Relaxed surfaces of Cd2InSbTe2 (Imm2)

Miller indices refer to the conventional cell with roughly a = 4.6 Å, b = 13.9 Å, c = 6.6 Å. A slab's termination, or an adsorbate's site, needn't be the most stable one. Unless it was free, the lattice is the bulk crystal's, which may come from another functional.

A (010) slab (4 Cd, 2 In, 2 Sb and 4 Te atoms), relaxed in r2SCAN:
12
Lattice="4.629 0 0 0 6.5698 0 0 0 26.0037" pbc="T T F"
Te 0 1.561 7.019
Cd 2.315 2.966 7.779
In 0 0.038 9.405
Sb 2.315 5.043 9.575
Te 0 1.696 11.774
Cd 2.315 3.407 11.843
Cd 0 0.122 14.16
Te 2.315 4.981 14.23
Sb 0 1.758 16.429
In 2.315 3.323 16.599
Cd 0 6.251 18.225
Te 2.315 4.846 18.985

A (132) slab (10 Cd, 5 In, 5 Sb and 10 Te atoms), relaxed in r2SCAN with the first 6 atoms held:
30
Lattice="8.0509 0 0 0.019 11.3523 0 0 0 23.7571" pbc="T T F"
In 2.733 3.792 11.833
Te 0.038 2.829 11.855
Sb 2.711 6.591 11.881
Cd 5.332 7.529 11.857
Te 5.414 10.397 11.853
Cd 0.087 11.313 11.924
Te 7.983 2.934 6.979
Sb 5.181 10.546 6.951
Te 2.653 6.666 7.076
Cd 7.608 0.263 7.748
Cd 2.369 3.939 7.827
In 5.032 7.927 7.809
Cd 6.759 3.673 9.404
In 4.099 11.35 9.443
Te 6.778 6.586 9.54
Cd 1.471 7.516 9.545
Te 1.388 10.39 9.54
Sb 4.113 2.797 9.606
Te 6.796 6.521 14.122
Te 4.078 2.839 14.175
In 1.417 7.552 14.2
Sb 1.429 10.357 14.166
Cd 4.045 11.331 14.257
Cd 6.891 3.608 14.412
Cd 5.039 7.839 15.85
In 7.83 0.329 15.972
Cd 2.173 3.882 15.993
Te 2.624 6.651 16.593
Te 5.373 10.478 16.64
Sb 7.835 2.907 16.95

A (100) slab (10 Cd, 5 In, 5 Sb and 10 Te atoms), relaxed in r2SCAN:
30
Lattice="6.5698 0 0 0 13.9526 0 0 0 23.6381" pbc="T T F"
Sb 1.88 6.976 6.829
Te 1.591 2.308 7.035
Te 1.591 11.645 7.035
Cd 0.384 4.837 7.715
Cd 0.384 9.116 7.715
In 0.293 0 7.843
Cd 3.154 2.329 9.426
In 3.027 6.976 9.38
Cd 3.154 11.624 9.426
Te 4.781 4.666 9.516
Te 4.781 9.286 9.516
Sb 4.712 0 9.553
In 6.377 0 11.819
Te 1.503 2.317 11.819
Cd 6.478 4.747 11.819
Sb 1.593 6.976 11.819
Cd 6.478 9.205 11.819
Te 1.503 11.635 11.819
Sb 4.712 0 14.085
Te 4.781 4.666 14.122
Te 4.781 9.286 14.122
Cd 3.154 2.329 14.212
Cd 3.154 11.624 14.212
In 3.027 6.976 14.258
In 0.293 0 15.795
Cd 0.384 4.837 15.923
Cd 0.384 9.116 15.923
Te 1.591 2.308 16.603
Te 1.591 11.645 16.603
Sb 1.88 6.976 16.809
